Relaxed structures from a DFT study of interstitial Mg at the Lomer edge dislocation in Si (Fd-3m)

They can include metastable forms and reference structures, such as a clean host or a free molecule. Learned potentials proposed many of the starting structures, and made any amorphous part.

The defect in the dipole's cell (MgSi560), relaxed in r2SCAN:
561
Lattice="19.118 -19.3038 -1.9265 19.1181 19.3038 1.9234 0 0 15.3992" pbc="T T T"
Si 19.202 -17.249 0.001
Si 21.218 -15.866 -0.001
Si 17.403 -15.83 0.003
Si 15.893 -11.679 0
Si 19.629 -11.737 -0.001
Si 23.468 -11.735 -0.002
Si 12.125 -11.552 0.001
Si 25.449 -10.373 -0.003
Si 10.194 -10.288 0
Si 14.05 -10.291 -0.001
Si 17.783 -10.318 -0.001
Si 21.553 -10.345 -0.002
Si 8.273 -6.47 0
Si 12.115 -6.469 -0.001
Si 15.826 -6.309 -0.001
Si 19.532 -6.194 -0.002
Si 23.395 -6.17 -0.003
Si 27.345 -6.058 -0.004
Si 31.277 -6.06 -0.004
Si 10.194 -5.236 -0.001
Si 6.49 -5.021 0
Si 13.899 -5.021 -0.001
Si 17.579 -4.815 -0.001
Si 21.397 -4.805 -0.003
Si 25.29 -4.745 -0.003
Si 33.335 -4.75 -0.004
Si 29.313 -4.607 -0.003
Si 9.004 -1.243 -0.001
Si 11.386 -1.244 -0.001
Mg 29.297 -1.208 -0.005
Si 5.412 -0.765 0
Si 14.978 -0.764 -0.001
Si 1.542 -0.709 0
Si 18.85 -0.709 -0.001
Si 22.705 -0.674 -0.002
Si 35.918 -0.673 -0.003
Si 26.599 -0.532 -0.003
Si 32.013 -0.53 -0.004
Si 18.851 -18.593 1.925
Si 17.586 -14.478 1.929
Si 21.396 -14.496 1.924
Si 19.536 -13.102 1.925
Si 23.396 -13.137 1.923
Si 15.829 -12.99 1.926
Si 10.194 -9.008 1.925
Si 14.049 -9.007 1.924
Si 17.783 -8.982 1.924
Si 21.552 -8.954 1.923
Si 25.446 -8.939 1.923
Si 29.312 -8.933 1.922
Si 8.261 -7.744 1.925
Si 12.126 -7.744 1.924
Si 15.893 -7.621 1.924
Si 19.628 -7.561 1.923
Si 23.471 -7.571 1.923
Si 27.375 -7.494 1.924
Si 10.194 -3.991 1.924
Si 6.584 -3.72 1.924
Si 13.806 -3.72 1.924
Si 17.39 -3.459 1.923
Si 21.215 -3.435 1.922
Si 33.476 -3.352 1.919
Si 25.149 -3.347 1.919
Si 8.506 -2.476 1.924
Si 11.883 -2.477 1.925
Si 4.987 -2.097 1.925
Si 15.403 -2.097 1.923
Si 19.2 -2.052 1.925
Si 23.058 -2.02 1.919
Si 35.573 -2.02 1.921
Si 27.044 -1.898 1.944
Si 31.579 -1.9 1.939
Si 7.94 1.895 1.924
Si 12.448 1.894 1.924
Si 3.94 2.021 1.925
Si 16.446 2.023 1.924
Si 20.3 2.057 1.926
Si 24.073 2.128 1.938
Si 34.54 2.119 1.936
Si 10.194 3.109 1.924
Si 6.045 3.342 1.924
Si 14.342 3.342 1.924
Si 18.288 3.437 1.925
Si 22.096 3.478 1.93
Si 25.688 3.732 1.927
Si 32.93 3.729 1.926
Si 29.31 4.002 1.926
Si 8.257 7.479 1.923
Si 12.13 7.478 1.924
Si 16.037 7.567 1.924
Si 19.876 7.567 1.925
Si 23.612 7.626 1.923
Si 27.38 7.752 1.925
Si 10.194 8.921 1.923
Si 14.058 8.929 1.923
Si 17.952 8.958 1.924
Si 21.722 8.987 1.923
Si 25.455 9.013 1.923
Si 23.681 12.995 1.923
Si 16.113 13.132 1.923
Si 19.977 13.108 1.924
Si 18.112 14.496 1.924
Si 21.928 14.488 1.924
Si 29.306 -3.154 1.954
Si 27.615 2.493 1.959
Si 31.002 2.491 1.958
Si 19.201 -17.25 3.85
Si 21.217 -15.867 3.848
Si 19.63 -11.736 3.849
Si 23.468 -11.735 3.848
Si 25.449 -10.374 3.848
Si 14.049 -10.291 3.849
Si 17.783 -10.318 3.849
Si 21.553 -10.344 3.848
Si 8.273 -6.47 3.85
Si 12.115 -6.47 3.849
Si 15.826 -6.308 3.849
Si 19.531 -6.193 3.847
Si 23.397 -6.167 3.846
Si 10.193 -5.237 3.849
Si 6.49 -5.021 3.849
Si 13.898 -5.021 3.849
Si 17.578 -4.815 3.848
Si 21.395 -4.804 3.847
Si 25.291 -4.743 3.849
Si 33.335 -4.746 3.849
Si 9.004 -1.243 3.849
Si 11.386 -1.244 3.849
Si 14.978 -0.764 3.848
Si 18.848 -0.71 3.85
Si 22.719 -0.67 3.847
Si 35.907 -0.668 3.849
Si 7.546 0.545 3.849
Si 12.843 0.545 3.849
Si 16.784 0.672 3.849
Si 20.657 0.712 3.849
Si 10.194 4.57 3.849
Si 6.17 4.739 3.849
Si 14.217 4.739 3.849
Si 18.109 4.807 3.85
Si 8.232 6.033 3.849
Si 12.155 6.033 3.849
Si 16.109 6.167 3.85
Si 23.673 6.315 3.85
Si 27.388 6.478 3.85
Si 31.233 6.477 3.849
Si 17.954 10.348 3.849
Si 21.724 10.322 3.848
Si 25.456 10.296 3.849
Si 16.035 11.732 3.849
Si 19.878 11.741 3.849
Si 23.612 11.683 3.848
Si 22.118 15.844 3.848
Si 18.295 15.866 3.848
Si 20.31 17.252 3.849
Si 17.396 -15.838 3.851
Si 15.893 -11.678 3.85
Si 12.125 -11.553 3.851
Si 10.193 -10.288 3.85
Si 27.338 -6.057 3.853
Si 31.286 -6.06 3.854
Si 29.315 -4.622 3.885
Si 5.412 -0.765 3.85
Si 1.542 -0.71 3.851
Si 26.643 -0.541 3.856
Si 31.972 -0.541 3.856
Si 3.605 0.668 3.85
Si 24.511 0.784 3.851
Si 34.109 0.776 3.851
Si 28.117 1.234 3.862
Si 30.499 1.234 3.861
Si 21.915 4.828 3.856
Si 25.604 5.031 3.853
Si 33.017 5.029 3.852
Si 29.311 5.247 3.854
Si 19.967 6.205 3.852
Si 14.06 10.362 3.85
Si 12.133 11.807 3.851
Si 18.85 -18.594 5.774
Si 17.583 -14.481 5.773
Si 21.395 -14.497 5.773
Si 19.534 -13.104 5.773
Si 23.395 -13.138 5.772
Si 15.826 -12.992 5.774
Si 10.194 -9.008 5.775
Si 14.049 -9.007 5.774
Si 17.783 -8.982 5.774
Si 21.552 -8.954 5.772
Si 25.445 -8.941 5.774
Si 29.312 -8.931 5.772
Si 8.261 -7.744 5.775
Si 12.126 -7.744 5.774
Si 15.893 -7.621 5.774
Si 19.627 -7.561 5.773
Si 23.47 -7.569 5.771
Si 27.371 -7.493 5.777
Si 10.193 -3.991 5.774
Si 6.583 -3.72 5.774
Si 13.805 -3.72 5.774
Si 17.388 -3.46 5.773
Si 21.213 -3.435 5.772
Si 25.159 -3.343 5.772
Si 33.465 -3.345 5.772
Si 29.311 -3.112 5.776
Si 8.505 -2.476 5.774
Si 11.882 -2.478 5.774
Si 4.986 -2.098 5.775
Si 15.402 -2.098 5.773
Si 19.198 -2.053 5.774
Si 23.057 -2.022 5.773
Si 35.57 -2.023 5.773
Si 27.055 -1.9 5.771
Si 31.569 -1.902 5.772
Si 7.94 1.894 5.774
Si 12.449 1.894 5.774
Si 3.939 2.021 5.775
Si 16.447 2.023 5.774
Si 20.303 2.055 5.773
Si 24.089 2.11 5.778
Si 34.528 2.105 5.776
Si 27.619 2.482 5.777
Si 31.002 2.48 5.778
Si 10.194 3.108 5.774
Si 6.045 3.342 5.774
Si 14.343 3.342 5.775
Si 18.29 3.436 5.773
Si 22.107 3.469 5.778
Si 25.695 3.724 5.774
Si 32.925 3.722 5.773
Si 29.311 3.993 5.773
Si 8.257 7.479 5.774
Si 12.13 7.479 5.774
Si 16.037 7.567 5.775
Si 19.873 7.571 5.775
Si 23.611 7.627 5.775
Si 27.38 7.752 5.775
Si 10.194 8.922 5.774
Si 14.058 8.928 5.775
Si 17.95 8.96 5.775
Si 21.721 8.987 5.774
Si 25.455 9.013 5.774
Si 23.681 12.996 5.773
Si 16.111 13.134 5.772
Si 19.977 13.109 5.773
Si 18.112 14.496 5.773
Si 21.928 14.488 5.774
Si 19.2 -17.25 7.698
Si 21.216 -15.868 7.698
Si 17.395 -15.838 7.696
Si 15.893 -11.678 7.698
Si 19.63 -11.736 7.697
Si 23.467 -11.737 7.697
Si 12.125 -11.553 7.698
Si 25.447 -10.378 7.697
Si 10.193 -10.288 7.699
Si 14.049 -10.291 7.699
Si 17.783 -10.317 7.698
Si 21.553 -10.344 7.697
Si 8.273 -6.47 7.7
Si 12.115 -6.469 7.699
Si 15.825 -6.309 7.699
Si 19.53 -6.194 7.698
Si 23.395 -6.168 7.697
Si 27.347 -6.04 7.696
Si 31.276 -6.042 7.695
Si 10.193 -5.236 7.699
Si 6.49 -5.021 7.699
Si 13.898 -5.021 7.699
Si 17.578 -4.815 7.698
Si 21.394 -4.805 7.697
Si 25.287 -4.743 7.696
Si 33.337 -4.745 7.696
Si 29.313 -4.581 7.696
Si 9.004 -1.243 7.698
Si 11.386 -1.244 7.699
Si 5.411 -0.765 7.7
Si 14.978 -0.764 7.698
Si 1.541 -0.71 7.7
Si 18.848 -0.709 7.698
Si 22.718 -0.67 7.698
Si 35.906 -0.669 7.697
Si 26.658 -0.546 7.696
Si 31.963 -0.545 7.696
Si 7.545 0.545 7.699
Si 12.843 0.545 7.699
Si 3.604 0.668 7.7
Si 16.784 0.671 7.698
Si 20.656 0.713 7.698
Si 24.52 0.771 7.698
Si 34.101 0.767 7.697
Si 28.119 1.241 7.696
Si 30.501 1.24 7.697
Si 10.194 4.569 7.699
Si 6.17 4.739 7.699
Si 14.217 4.74 7.699
Si 18.111 4.805 7.698
Si 21.918 4.826 7.698
Si 25.607 5.027 7.698
Si 33.016 5.025 7.698
Si 29.311 5.24 7.698
Si 8.232 6.032 7.699
Si 12.155 6.033 7.698
Si 16.112 6.164 7.698
Si 19.968 6.204 7.698
Si 23.677 6.313 7.698
Si 27.39 6.474 7.698
Si 31.233 6.474 7.698
Si 21.723 10.324 7.698
Si 25.456 10.297 7.698
Si 14.061 10.36 7.702
Si 17.953 10.35 7.699
Si 16.034 11.734 7.698
Si 19.877 11.743 7.698
Si 23.612 11.684 7.698
Si 12.137 11.808 7.703
Si 22.119 15.844 7.699
Si 18.294 15.866 7.699
Si 20.309 17.25 7.699
Si 18.85 -18.594 9.623
Si 17.585 -14.479 9.618
Si 21.395 -14.497 9.622
Si 19.535 -13.102 9.621
Si 23.395 -13.138 9.622
Si 15.828 -12.99 9.623
Si 10.194 -9.008 9.624
Si 14.049 -9.007 9.624
Si 17.782 -8.982 9.624
Si 21.551 -8.955 9.622
Si 25.445 -8.942 9.619
Si 29.312 -8.931 9.619
Si 8.261 -7.744 9.625
Si 12.126 -7.744 9.624
Si 15.893 -7.621 9.624
Si 19.627 -7.561 9.623
Si 23.47 -7.57 9.622
Si 27.371 -7.493 9.615
Si 10.194 -3.991 9.624
Si 6.584 -3.72 9.624
Si 13.805 -3.72 9.624
Si 17.389 -3.459 9.623
Si 21.213 -3.435 9.622
Si 25.159 -3.344 9.621
Si 33.466 -3.346 9.621
Si 29.311 -3.112 9.615
Si 8.505 -2.476 9.623
Si 11.882 -2.477 9.624
Si 4.986 -2.098 9.625
Si 15.403 -2.097 9.623
Si 19.198 -2.053 9.623
Si 23.056 -2.022 9.622
Si 35.57 -2.023 9.621
Si 27.054 -1.9 9.622
Si 31.569 -1.903 9.62
Si 7.94 1.894 9.624
Si 12.449 1.893 9.623
Si 3.939 2.021 9.624
Si 16.447 2.023 9.623
Si 20.304 2.055 9.624
Si 24.09 2.109 9.619
Si 34.529 2.105 9.618
Si 27.62 2.48 9.617
Si 31.001 2.479 9.617
Si 10.194 3.108 9.623
Si 6.044 3.341 9.623
Si 14.343 3.342 9.623
Si 18.29 3.436 9.624
Si 22.107 3.469 9.62
Si 25.696 3.723 9.622
Si 32.925 3.722 9.622
Si 29.311 3.992 9.622
Si 8.257 7.479 9.623
Si 12.131 7.478 9.623
Si 16.039 7.563 9.623
Si 19.873 7.57 9.622
Si 23.611 7.627 9.621
Si 27.38 7.751 9.622
Si 10.195 8.921 9.623
Si 14.062 8.921 9.622
Si 17.951 8.959 9.623
Si 21.721 8.988 9.622
Si 25.455 9.013 9.623
Si 23.681 12.996 9.623
Si 16.111 13.134 9.623
Si 19.977 13.109 9.624
Si 18.112 14.496 9.624
Si 21.928 14.488 9.623
Si 19.201 -17.25 11.547
Si 21.217 -15.867 11.548
Si 17.402 -15.83 11.544
Si 15.893 -11.679 11.549
Si 19.629 -11.738 11.547
Si 23.468 -11.736 11.547
Si 12.125 -11.553 11.549
Si 25.448 -10.375 11.545
Si 10.193 -10.288 11.549
Si 14.049 -10.291 11.549
Si 17.783 -10.318 11.549
Si 21.552 -10.345 11.547
Si 8.273 -6.47 11.549
Si 12.115 -6.47 11.549
Si 15.826 -6.308 11.549
Si 19.53 -6.194 11.548
Si 23.396 -6.169 11.547
Si 27.338 -6.057 11.538
Si 31.286 -6.061 11.537
Si 10.194 -5.237 11.549
Si 6.49 -5.021 11.549
Si 13.898 -5.021 11.548
Si 17.579 -4.815 11.548
Si 21.395 -4.805 11.547
Si 25.291 -4.744 11.543
Si 33.336 -4.748 11.542
Si 29.315 -4.621 11.507
Si 9.004 -1.243 11.548
Si 11.386 -1.244 11.549
Si 5.411 -0.765 11.55
Si 14.979 -0.764 11.548
Si 1.541 -0.71 11.549
Si 18.848 -0.709 11.548
Si 22.719 -0.67 11.549
Si 35.906 -0.669 11.545
Si 26.644 -0.542 11.538
Si 31.972 -0.542 11.536
Si 7.545 0.545 11.549
Si 12.844 0.545 11.548
Si 3.604 0.668 11.549
Si 16.785 0.672 11.547
Si 20.657 0.712 11.548
Si 24.511 0.784 11.544
Si 34.108 0.776 11.543
Si 28.118 1.233 11.533
Si 30.499 1.233 11.534
Si 10.194 4.569 11.548
Si 6.17 4.739 11.548
Si 14.218 4.739 11.548
Si 18.11 4.806 11.548
Si 21.915 4.828 11.542
Si 25.605 5.03 11.543
Si 33.017 5.028 11.544
Si 29.311 5.244 11.543
Si 8.232 6.032 11.548
Si 12.156 6.032 11.548
Si 16.111 6.165 11.548
Si 19.967 6.205 11.545
Si 23.674 6.315 11.546
Si 27.389 6.477 11.547
Si 31.233 6.476 11.547
Si 17.954 10.348 11.548
Si 21.724 10.322 11.548
Si 25.457 10.296 11.548
Si 14.061 10.358 11.543
Si 16.035 11.732 11.547
Si 19.878 11.741 11.548
Si 23.613 11.683 11.548
Si 12.138 11.807 11.54
Si 22.118 15.844 11.548
Si 18.294 15.867 11.548
Si 20.309 17.25 11.548
Si 29.308 -3.154 13.44
Si 27.614 2.491 13.437
Si 31.002 2.49 13.438
Si 18.854 -18.589 13.474
Si 17.583 -14.48 13.473
Si 21.394 -14.497 13.473
Si 19.534 -13.103 13.473
Si 23.395 -13.137 13.472
Si 15.827 -12.991 13.474
Si 10.194 -9.008 13.474
Si 14.05 -9.007 13.474
Si 17.783 -8.983 13.474
Si 21.551 -8.955 13.472
Si 25.446 -8.94 13.47
Si 29.312 -8.933 13.47
Si 8.261 -7.744 13.474
Si 12.126 -7.744 13.474
Si 15.894 -7.621 13.474
Si 19.628 -7.562 13.472
Si 23.47 -7.571 13.471
Si 27.375 -7.495 13.468
Si 10.194 -3.991 13.474
Si 6.583 -3.72 13.474
Si 13.806 -3.72 13.473
Si 17.39 -3.459 13.474
Si 21.215 -3.435 13.472
Si 33.476 -3.353 13.472
Si 25.149 -3.349 13.473
Si 8.505 -2.476 13.473
Si 11.883 -2.477 13.474
Si 4.986 -2.098 13.475
Si 15.404 -2.098 13.474
Si 19.2 -2.052 13.471
Si 23.059 -2.021 13.476
Si 35.572 -2.021 13.472
Si 27.045 -1.9 13.45
Si 31.582 -1.899 13.452
Si 7.939 1.895 13.473
Si 12.449 1.894 13.473
Si 3.939 2.021 13.474
Si 16.447 2.023 13.473
Si 20.301 2.056 13.472
Si 24.073 2.126 13.459
Si 34.539 2.119 13.458
Si 10.194 3.109 13.473
Si 6.044 3.342 13.473
Si 14.343 3.342 13.473
Si 18.289 3.436 13.473
Si 22.097 3.478 13.467
Si 25.688 3.731 13.47
Si 32.93 3.729 13.47
Si 29.308 4.001 13.472
Si 8.257 7.479 13.472
Si 12.13 7.479 13.472
Si 16.037 7.566 13.473
Si 19.875 7.568 13.472
Si 23.612 7.626 13.473
Si 27.381 7.751 13.472
Si 10.194 8.921 13.471
Si 14.059 8.927 13.471
Si 17.952 8.958 13.473
Si 21.722 8.987 13.473
Si 25.455 9.013 13.473
Si 23.681 12.995 13.473
Si 16.112 13.133 13.473
Si 19.977 13.108 13.473
Si 18.112 14.496 13.473
Si 21.928 14.488 13.473
Si 7.546 0.545 15.399
Si 12.843 0.545 15.398
Si 3.605 0.669 15.4
Si 16.785 0.672 15.398
Si 20.656 0.718 15.398
Si 24.459 0.827 15.398
Si 34.156 0.812 15.397
Si 28.075 1.303 15.399
Si 30.536 1.301 15.398
Si 10.194 4.57 15.398
Si 6.169 4.739 15.398
Si 14.217 4.739 15.398
Si 18.111 4.806 15.398
Si 21.918 4.824 15.398
Si 25.608 5.029 15.398
Si 33.015 5.027 15.398
Si 29.311 5.245 15.399
Si 8.232 6.033 15.398
Si 12.155 6.033 15.397
Si 16.11 6.166 15.398
Si 19.969 6.203 15.398
Si 23.676 6.313 15.398
Si 27.39 6.478 15.399
Si 31.233 6.478 15.398
Si 17.955 10.347 15.398
Si 21.723 10.322 15.397
Si 25.456 10.297 15.398
Si 14.06 10.362 15.395
Si 16.036 11.731 15.397
Si 19.878 11.742 15.398
Si 23.612 11.683 15.397
Si 12.133 11.807 15.394
Si 22.118 15.844 15.398
Si 18.294 15.865 15.398
Si 20.309 17.251 15.397
